Relaxed point defects in Ag2S3 (Fdd2)

Each is one defect in a periodic cell, named by the atoms that it adds and removes. Nearby atoms may have rearranged, and its site needn't be the most stable one. Unless it was free, the lattice is the bulk crystal's, which may come from another functional.

One Ag vacancy (Ag19S30, charge -1), loosely relaxed in r2SCAN+rVV10:
49
Lattice="-6.0811 8.3721 0 -6.0811 -8.3721 0 -6.0811 0 10.9615" pbc="T T T"
S -10.89 1.103 0.007
S -1.34 -1.029 0.155
S -9.28 -4.106 0.312
S -4.374 -3.174 0.92
Ag -8.568 0.748 0.955
Ag -3.704 -0.751 1.063
S -7.819 3.155 1.226
S -12.074 -0.011 1.302
Ag -6.671 -3.544 1.727
Ag -5.521 3.542 2.107
S -7.421 -1.062 2.25
S -4.816 1.069 2.334
S -9.227 4.264 2.312
Ag -9.768 -0.676 3.121
Ag -2.438 0.759 3.146
S -7.799 -5.179 3.27
S -10.433 -3.107 3.453
S -6.137 -0.03 3.529
Ag -11.495 3.54 4.023
Ag -6.637 4.917 4.385
S -13.45 -1.005 4.466
S -10.838 1.096 4.486
S -9.051 -4.172 4.595
Ag -3.631 -0.696 5.347
Ag -8.53 0.681 5.373
S -10.429 5.235 5.517
S -7.835 3.148 5.589
S -12.162 0.056 5.718
Ag -6.686 -3.526 6.325
Ag -11.681 -4.9 6.67
S -7.387 -1.084 6.661
S -4.786 1.03 6.702
S -9.181 4.18 6.804
Ag -14.579 0.648 7.569
Ag -9.62 -0.742 7.689
S -13.89 3.094 7.654
S -10.401 -3.188 7.891
S -6.077 -0.056 7.921
Ag -11.571 3.414 8.571
S -13.427 -1.14 8.862
S -10.836 1.007 8.9
S -9.02 -4.276 9.017
Ag -12.519 -3.591 9.121
Ag -15.766 -0.725 9.776
Ag -8.529 0.843 9.911
S -10.496 5.215 9.859
S -12.189 -0.019 10.114
S -13.836 -5.173 10.358
Ag -12.832 4.9 10.77

One Ag vacancy (Ag19S30, charge -2, atomic moments summing to 0.7 μB), loosely relaxed in r2SCAN+rVV10:
49
Lattice="-6.0811 8.3721 0 -6.0811 -8.3721 0 -6.0811 0 10.9615" pbc="T T T"
S -10.995 1.158 0.128
S -1.432 -1.03 0.235
S -3.292 4.281 0.244
Ag -6.198 -4.676 0.726
S -4.293 -3.149 0.845
Ag -3.933 -0.69 1.072
Ag -8.737 0.771 1.141
S -7.77 3.143 1.233
S -12.114 -0.101 1.362
Ag -5.524 3.736 2.087
S -7.361 -0.949 2.29
S -9.101 4.401 2.253
S -4.776 1.218 2.398
S -7.293 -5.55 2.916
Ag -2.489 0.653 3.197
Ag -9.666 -0.828 3.302
S -10.548 -3.074 3.579
S -6.194 0.191 3.57
Ag -10.989 3.325 3.67
S -8.483 -4.526 4.269
Ag -6.633 4.888 4.523
S -13.535 -1.04 4.617
S -10.776 0.97 4.612
Ag -3.766 -0.704 5.373
S -10.537 5.221 5.391
Ag -8.466 0.663 5.515
S -7.916 3.169 5.707
S -12.222 0.039 5.814
Ag -6.897 -3.53 5.93
Ag -11.684 -4.935 6.71
S -7.366 -1.136 6.789
S -4.793 1.031 6.827
S -9.32 4.288 6.796
Ag -14.535 0.674 7.536
Ag -9.665 -0.754 7.733
S -13.821 3.1 7.684
S -10.345 -3.211 7.875
S -6.056 -0.096 8.047
Ag -11.471 3.583 8.372
S -10.855 1.083 8.868
S -8.971 -4.31 9.037
Ag -12.527 -3.456 9.039
S -13.458 -1.045 9.006
Ag -15.815 -0.582 9.797
S -10.584 5.355 9.909
Ag -8.585 0.787 9.962
S -8.015 3.271 9.962
S -12.189 0.147 10.163
Ag -12.942 4.902 10.636

One S vacancy (Ag20S29, charge -2), loosely relaxed in r2SCAN+rVV10:
49
Lattice="-6.0811 8.3721 0 -6.0811 -8.3721 0 -6.0811 0 10.9615" pbc="T T T"
Ag -5.59 -5.521 0.125
Ag -6.574 5.517 0.136
S -9.118 -4.193 0.254
S -1.526 -0.7 0.598
S -10.63 0.699 0.585
Ag -4.03 -0.917 0.837
Ag -8.125 0.909 0.82
S -4.479 -3.39 1.019
S -7.69 3.384 1.015
Ag -6.735 -3.527 2.07
Ag -5.436 3.511 2.07
S -9.125 4.18 2.298
S -7.384 -1.072 2.392
S -4.787 1.06 2.4
Ag -9.937 -0.513 2.72
Ag -2.235 0.512 2.732
S -7.867 -5.329 3.365
S -10.377 -3.053 3.352
S -6.088 -0.008 3.628
Ag -11.603 3.423 4.232
Ag -6.644 4.948 4.222
S -13.466 -1.034 4.532
S -10.848 1.033 4.531
S -9.124 -4.187 4.584
Ag -3.65 -0.611 5.249
Ag -8.499 0.607 5.241
S -7.827 3.14 5.453
S -10.412 5.233 5.453
S -12.157 0 5.78
Ag -11.615 -4.904 6.436
Ag -6.618 -3.464 6.45
S -7.393 -1.045 6.742
S -4.766 1.045 6.734
S -9.119 4.186 6.712
Ag -9.746 -0.655 7.559
Ag -14.572 0.662 7.56
S -10.416 -3.145 7.721
S -13.905 3.148 7.723
S -6.077 0.002 7.985
Ag -12.568 -3.597 8.856
S -13.425 -1.139 8.853
S -10.9 1.134 8.863
Ag -11.759 3.592 8.873
S -9.122 -4.185 8.971
Ag -15.664 -0.639 9.867
Ag -8.664 0.632 9.88
S -7.849 3.106 9.943
S -10.392 5.259 9.954
S -12.163 -0.006 10.087

One S vacancy (Ag20S29, charge -1, atomic moments summing to 0.8 μB), loosely relaxed in r2SCAN+rVV10:
49
Lattice="-6.0811 8.3721 0 -6.0811 -8.3721 0 -6.0811 0 10.9615" pbc="T T T"
Ag -5.58 -5.535 0.122
Ag -6.578 5.532 0.137
S -9.118 -4.191 0.275
S -1.49 -0.685 0.617
S -10.672 0.681 0.608
Ag -4.035 -0.942 0.801
Ag -8.127 0.937 0.792
S -4.456 -3.395 0.993
S -7.712 3.389 0.989
Ag -6.706 -3.5 2.072
Ag -5.463 3.488 2.07
S -7.387 -1.059 2.346
S -9.125 4.18 2.275
S -4.783 1.049 2.353
Ag -9.884 -0.528 2.766
Ag -2.285 0.527 2.773
S -7.859 -5.311 3.328
S -10.384 -3.07 3.315
S -6.088 -0.007 3.592
Ag -11.63 3.418 4.262
Ag -6.61 4.954 4.257
S -13.466 -1.036 4.519
S -10.85 1.036 4.517
S -9.125 -4.187 4.553
Ag -3.641 -0.63 5.274
Ag -8.51 0.629 5.265
S -7.824 3.15 5.448
S -10.415 5.223 5.45
S -12.157 0 5.76
Ag -11.617 -4.926 6.451
Ag -6.617 -3.445 6.463
S -7.395 -1.032 6.74
S -4.764 1.032 6.735
S -9.119 4.185 6.71
Ag -9.743 -0.67 7.566
Ag -14.577 0.673 7.567
S -10.424 -3.155 7.72
S -13.899 3.157 7.721
S -6.078 0.002 7.991
Ag -12.583 -3.59 8.847
S -13.437 -1.124 8.865
S -10.888 1.118 8.873
Ag -11.742 3.584 8.857
S -9.122 -4.185 8.972
Ag -15.66 -0.653 9.904
Ag -8.667 0.644 9.912
S -7.844 3.113 9.965
S -10.398 5.251 9.974
S -12.164 -0.005 10.103

One interstitial Ag atom (Ag21S30, charge +1), relaxed in r2SCAN+rVV10:
51
Lattice="-6.0811 8.3721 0 -6.0811 -8.3721 0 -6.0811 0 10.9615" pbc="T T T"
S -1.234 -0.957 0.102
S -9.046 -4.155 0.183
S -10.754 1.117 0.177
Ag -8.402 0.665 0.94
Ag -3.561 -0.74 1.003
S -7.848 3.168 1.05
S -4.321 -3.121 1.138
S -12.126 0.103 1.372
Ag -6.621 -3.469 1.962
Ag -5.533 3.384 1.969
S -4.698 1.048 2.259
S -7.363 -1.038 2.42
S -9.121 4.161 2.366
Ag -9.887 -0.594 3.075
Ag -2.328 0.717 3.14
S -7.819 -5.209 3.245
S -10.501 -3.131 3.158
S -5.956 0.071 3.569
Ag -6.715 4.872 4.143
Ag -11.669 3.53 4.319
S -9.199 -4.168 4.429
S -13.444 -1.062 4.485
S -10.868 1.105 4.607
Ag -7.845 -2.026 4.736
Ag -3.622 -0.7 5.306
S -7.841 3.118 5.475
Ag -8.597 0.682 5.562
S -10.393 5.232 5.565
S -12.187 -0.016 5.779
Ag -11.622 -4.924 6.371
S -4.709 1.078 6.628
Ag -6.474 -3.462 6.723
S -9.075 4.163 6.781
S -7.469 -1.018 7.023
Ag -14.516 0.713 7.516
S -10.442 -3.156 7.613
Ag -9.929 -0.705 7.675
S -13.927 3.17 7.773
S -5.915 0.117 7.983
Ag -12.773 -3.445 8.537
S -13.559 -1.079 8.918
Ag -11.652 3.387 8.868
S -9.194 -4.147 8.953
S -10.941 1.021 9.082
Ag -15.94 -0.668 9.68
Ag -8.561 0.768 9.799
S -13.845 -5.216 9.895
S -10.388 5.218 9.907
S -12.273 -0.116 10.229
Ag -11.493 -4.873 10.707
Ag -12.72 5.021 10.898

One interstitial S atom (Ag20S31, charge +2), loosely relaxed in r2SCAN+rVV10:
51
Lattice="-6.0811 8.3721 0 -6.0811 -8.3721 0 -6.0811 0 10.9615" pbc="T T T"
S -9.125 -4.177 0.139
Ag -3.778 -0.708 0.928
Ag -8.391 0.703 0.921
S -4.356 -3.146 1.188
S -7.793 3.136 1.182
S -11.891 0.98 1.474
S -6.344 7.421 1.48
Ag -5.459 3.462 2.041
Ag -6.692 -3.461 2.054
S -7.411 -1.047 2.378
S -4.735 1.052 2.389
S -9.114 4.179 2.372
S -7.885 -5.271 3.261
S -10.361 -3.098 3.266
Ag -9.688 -0.617 3.363
Ag -2.458 0.62 3.387
S -6.083 0.01 3.587
Ag -11.662 3.312 4.223
Ag -6.589 5.037 4.203
S -9.123 -4.187 4.539
S -10.807 1.02 4.841
S -13.525 -1.042 4.855
S -7.811 3.187 5.373
S -10.422 5.18 5.351
Ag -3.82 -0.753 5.525
Ag -8.357 0.755 5.524
S -12.156 -0.016 6.025
Ag -11.593 -4.963 6.348
Ag -6.641 -3.406 6.342
S -9.12 4.193 6.641
S -7.382 -1.055 6.842
S -4.773 1.06 6.853
S -10.42 -3.141 7.601
S -13.892 3.134 7.577
Ag -9.725 -0.704 7.669
Ag -14.585 0.7 7.665
S -6.082 0.003 8.091
Ag -12.797 -3.37 8.427
Ag -11.516 3.369 8.418
S -9.113 -4.2 8.828
S -13.505 -1.043 9.043
S -10.807 1.042 9.036
S -13.863 -5.135 9.831
Ag -15.944 -0.822 9.837
Ag -8.37 0.826 9.847
S -10.466 5.145 9.822
S -12.155 0.001 10.225
Ag -11.547 -4.72 10.616
Ag -12.785 4.717 10.598
S -7.644 -1.299 10.838
S -16.687 1.29 10.835

One interstitial S atom (Ag20S31, charge +1, atomic moments summing to 0.8 μB), loosely relaxed in r2SCAN+rVV10:
51
Lattice="-6.0811 8.3721 0 -6.0811 -8.3721 0 -6.0811 0 10.9615" pbc="T T T"
S -9.122 -4.182 0.113
Ag -3.697 -0.651 0.948
Ag -8.462 0.652 0.945
S -4.346 -3.115 1.2
S -7.802 3.114 1.187
S -11.939 0.972 1.423
S -6.302 7.396 1.446
Ag -5.472 3.464 2.043
Ag -6.68 -3.462 2.057
S -7.416 -1.047 2.386
S -4.735 1.05 2.392
S -9.112 4.181 2.375
S -7.875 -5.264 3.264
S -10.368 -3.115 3.268
Ag -9.693 -0.639 3.364
Ag -2.462 0.626 3.374
S -6.081 0.005 3.595
Ag -11.656 3.329 4.237
Ag -6.589 5.03 4.229
S -9.12 -4.19 4.542
S -13.512 -1.035 4.811
S -10.817 1.018 4.799
S -7.812 3.181 5.391
S -10.426 5.185 5.377
Ag -3.777 -0.748 5.527
Ag -8.397 0.743 5.526
S -12.158 -0.01 6.008
Ag -11.597 -4.957 6.37
Ag -6.644 -3.411 6.366
S -9.122 4.188 6.659
S -7.39 -1.057 6.837
S -4.765 1.062 6.839
S -10.409 -3.135 7.589
S -13.903 3.127 7.574
Ag -9.718 -0.691 7.701
Ag -14.597 0.683 7.695
S -6.08 0.004 8.076
Ag -12.788 -3.34 8.419
Ag -11.525 3.344 8.409
S -9.114 -4.197 8.827
S -13.521 -1.036 9.07
S -10.798 1.037 9.061
S -13.85 -5.131 9.808
Ag -16 -0.818 9.825
Ag -8.323 0.825 9.822
S -10.472 5.137 9.802
S -12.158 0.004 10.252
Ag -11.544 -4.668 10.625
Ag -12.783 4.678 10.609
S -7.627 -1.322 10.821
S -16.692 1.334 10.816

Ag in place of one S atom (Ag21S29, charge +1), relaxed in r2SCAN+rVV10:
50
Lattice="-6.0811 8.3721 0 -6.0811 -8.3721 0 -6.0811 0 10.9615" pbc="T T T"
S -9.112 -4.193 0.267
S -1.647 -0.898 0.448
S -10.522 0.869 0.479
Ag -4.102 -0.888 0.854
Ag -8.059 0.881 0.855
S -4.418 -3.357 0.95
S -7.758 3.348 0.956
Ag -6.642 -3.512 2.043
Ag -12.17 -0.033 2.024
Ag -5.536 3.504 2.058
S -9.13 4.184 2.228
S -7.309 -1.081 2.341
S -4.865 1.073 2.338
Ag -9.633 -0.706 3.034
Ag -2.539 0.722 3.03
S -7.816 -5.255 3.326
S -10.418 -3.118 3.311
S -6.083 -0.008 3.639
Ag -11.605 3.454 4.305
Ag -6.63 4.933 4.31
S -13.429 -0.996 4.368
S -10.863 1.019 4.408
S -9.121 -4.182 4.545
Ag -3.611 -0.696 5.33
Ag -8.522 0.686 5.34
S -7.834 3.154 5.491
S -10.397 5.222 5.503
S -12.157 0.007 5.685
Ag -11.612 -4.976 6.47
Ag -6.619 -3.401 6.481
S -4.737 1.01 6.738
S -7.405 -1.016 6.755
S -9.116 4.18 6.771
Ag -9.741 -0.709 7.592
Ag -14.571 0.703 7.592
S -10.434 -3.174 7.695
S -13.882 3.17 7.696
S -6.066 0.001 7.994
Ag -12.644 -3.549 8.77
S -10.894 1.096 8.849
Ag -11.674 3.541 8.778
S -9.119 -4.189 8.942
S -13.433 -1.105 8.854
Ag -15.662 -0.707 9.903
Ag -8.664 0.704 9.899
S -7.84 3.12 9.956
S -10.389 5.24 9.965
S -12.161 -0.004 10.103
Ag -11.624 -5.417 10.923
Ag -12.694 5.389 10.918

Ag in place of one S atom (Ag21S29, charge +3), relaxed in r2SCAN+rVV10:
50
Lattice="-6.0811 8.3721 0 -6.0811 -8.3721 0 -6.0811 0 10.9615" pbc="T T T"
Ag -6.509 5.508 0.057
S -9.09 -4.22 0.263
S -1.673 -0.858 0.611
S -10.495 0.893 0.592
Ag -4.127 -0.947 0.667
Ag -8.046 0.965 0.729
S -4.477 -3.383 0.94
S -7.763 3.428 0.92
Ag -6.697 -3.495 2.067
Ag -12.151 0.013 2.135
Ag -5.569 3.422 2.08
S -9.155 4.207 2.202
S -7.308 -1.068 2.265
S -4.861 1.03 2.315
Ag -9.609 -0.733 3.032
Ag -2.549 0.697 3.034
S -10.38 -3.16 3.232
S -7.815 -5.29 3.325
S -6.078 -0.057 3.579
Ag -11.616 3.424 4.326
Ag -6.571 4.968 4.306
S -13.408 -0.99 4.409
S -10.85 0.993 4.401
S -9.122 -4.203 4.507
Ag -3.598 -0.751 5.341
Ag -8.462 0.728 5.277
S -7.803 3.179 5.44
S -10.41 5.19 5.521
S -12.13 0.011 5.726
Ag -11.587 -4.99 6.463
Ag -6.623 -3.406 6.52
S -7.425 -1.02 6.722
S -4.748 0.986 6.702
S -9.092 4.153 6.739
S -10.423 -3.153 7.644
Ag -9.729 -0.673 7.615
Ag -14.628 0.704 7.661
S -13.911 3.161 7.707
S -6.087 -0.007 7.955
Ag -12.638 -3.483 8.735
S -9.151 -4.172 8.921
S -13.471 -1.084 8.917
S -10.859 1.111 8.917
Ag -11.743 3.516 8.856
Ag -15.75 -0.711 9.946
Ag -8.573 0.71 9.918
S -7.833 3.158 9.897
S -10.377 5.201 9.963
S -12.166 0.016 10.131
Ag -11.692 -5.477 10.917

Ag in place of one S atom (Ag21S29, charge -1), loosely relaxed in r2SCAN+rVV10:
50
Lattice="-6.0811 8.3721 0 -6.0811 -8.3721 0 -6.0811 0 10.9615" pbc="T T T"
S -9.12 -4.191 0.137
S -1.6 -1.11 0.332
S -10.579 1.074 0.417
Ag -3.94 -0.721 0.935
Ag -8.199 0.726 0.918
S -4.411 -3.249 1.06
S -7.744 3.242 1.066
Ag -12.192 -0.045 1.924
Ag -6.662 -3.559 2.016
Ag -5.488 3.565 2.019
S -9.118 4.185 2.31
S -7.303 -1.112 2.373
S -4.875 1.104 2.365
Ag -9.655 -0.686 3.018
Ag -2.526 0.721 3.03
S -7.825 -5.251 3.357
S -10.416 -3.103 3.352
S -6.083 -0.007 3.646
Ag -11.549 3.455 4.237
Ag -6.696 4.921 4.232
S -13.423 -0.983 4.368
S -10.864 1.01 4.426
S -9.12 -4.175 4.582
Ag -3.6 -0.69 5.334
Ag -8.53 0.673 5.343
S -7.829 3.134 5.5
S -10.406 5.235 5.509
S -12.154 0.001 5.711
Ag -11.598 -4.919 6.435
Ag -6.643 -3.459 6.447
S -7.396 -1.046 6.724
S -4.753 1.034 6.707
S -9.117 4.18 6.759
S -10.397 -3.133 7.673
Ag -9.684 -0.669 7.666
Ag -14.642 0.651 7.668
S -13.928 3.118 7.669
S -6.073 0.001 7.964
Ag -12.651 -3.451 8.69
Ag -11.664 3.44 8.68
S -9.123 -4.197 8.927
S -13.508 -1.081 8.961
S -10.828 1.067 8.952
S -7.834 3.142 9.823
S -10.4 5.22 9.817
Ag -15.972 -0.679 9.888
Ag -8.366 0.683 9.861
S -12.164 -0.006 10.149
Ag -11.62 -5.148 10.831
Ag -12.698 5.116 10.809

S in place of one Ag atom (Ag19S31, charge +1), loosely relaxed in r2SCAN+rVV10:
50
Lattice="-6.0811 8.3721 0 -6.0811 -8.3721 0 -6.0811 0 10.9615" pbc="T T T"
S -1.391 -1.193 0.142
S -5.742 -4.179 0.599
Ag -3.522 -0.332 0.923
Ag -8.815 0.938 0.994
S -4.202 -2.985 1.137
S -12.082 -0.191 1.228
S -7.829 3.146 1.459
Ag -7.822 -3.298 1.684
S -7.374 -0.867 1.957
S -4.776 1.106 2.414
Ag -5.582 3.522 2.36
S -9.15 4.38 2.523
Ag -9.638 -0.796 3.122
Ag -2.439 0.78 3.311
S -7.747 -5.224 3.443
S -6.114 -0.104 3.438
S -10.354 -3.189 3.565
Ag -11.424 3.558 3.98
S -10.805 1.066 4.279
S -13.403 -0.969 4.576
Ag -6.562 5.008 4.606
S -9.06 -4.316 4.77
Ag -8.511 0.819 5.281
Ag -3.545 -0.679 5.493
S -10.518 5.328 5.506
S -12.039 0.159 5.687
S -7.885 3.253 5.709
Ag -6.803 -3.577 6.219
S -7.455 -1.098 6.437
Ag -11.703 -4.991 6.788
S -4.858 0.953 6.799
S -9.271 4.349 6.841
Ag -9.78 -0.785 7.365
S -10.277 -3.257 7.807
Ag -14.706 0.719 7.772
S -13.766 3.055 7.782
S -6.184 -0.271 7.854
Ag -11.358 3.41 8.331
S -13.273 -1.071 8.803
S -10.665 0.99 8.834
S -8.915 -4.239 9.059
Ag -12.306 -3.497 9.195
Ag -8.152 0.619 9.478
S -7.991 3.14 9.512
Ag -15.5 -1.013 9.9
S -12.024 0.041 10.05
S -10.567 5.123 10.062
S -17.03 0.767 10.76
Ag -12.859 4.723 10.841
S -9.269 3.752 10.955

S in place of one Ag atom (Ag19S31, charge -1), loosely relaxed in r2SCAN+rVV10:
50
Lattice="-6.0811 8.3721 0 -6.0811 -8.3721 0 -6.0811 0 10.9615" pbc="T T T"
S -1.318 -1.179 0.202
S -5.415 -4.292 0.6
Ag -3.479 -0.364 0.995
Ag -8.64 0.785 0.972
S -7.752 3.1 1.236
S -12.003 -0.156 1.288
S -4.078 -2.966 1.393
Ag -7.538 -3.358 1.46
Ag -5.484 3.474 2.147
S -7.538 -1.022 2.264
S -4.827 1.023 2.446
S -8.928 4.257 2.538
Ag -9.858 -0.652 3.17
S -7.937 -5.174 3.322
S -10.484 -3.126 3.427
Ag -2.466 0.784 3.399
S -6.145 -0.141 3.558
Ag -11.667 3.512 3.966
Ag -6.679 4.909 4.419
S -10.883 1.137 4.516
S -13.467 -0.999 4.631
S -9.18 -4.184 4.665
S -10.466 5.25 5.267
Ag -8.564 0.723 5.379
Ag -3.714 -0.713 5.455
S -7.866 3.15 5.699
S -12.135 0.09 5.813
Ag -6.721 -3.467 6.207
S -7.443 -1.078 6.629
Ag -11.696 -4.867 6.715
S -9.324 4.263 6.706
S -4.808 1.044 6.798
Ag -14.568 0.632 7.603
S -13.795 3.061 7.563
Ag -9.699 -0.689 7.692
S -10.252 -3.177 7.775
S -6.109 -0.147 7.924
Ag -11.441 3.394 8.338
S -8.904 -4.272 8.915
S -13.292 -1.148 8.851
S -10.723 1.033 9.074
Ag -12.287 -3.572 9.224
S -8.054 3.154 9.397
Ag -8.079 0.707 9.694
Ag -15.573 -0.884 9.781
S -10.565 5.192 9.884
S -12.162 0.02 10.174
Ag -12.824 4.75 10.706
S -16.955 0.867 10.853
S -9.256 3.902 10.898
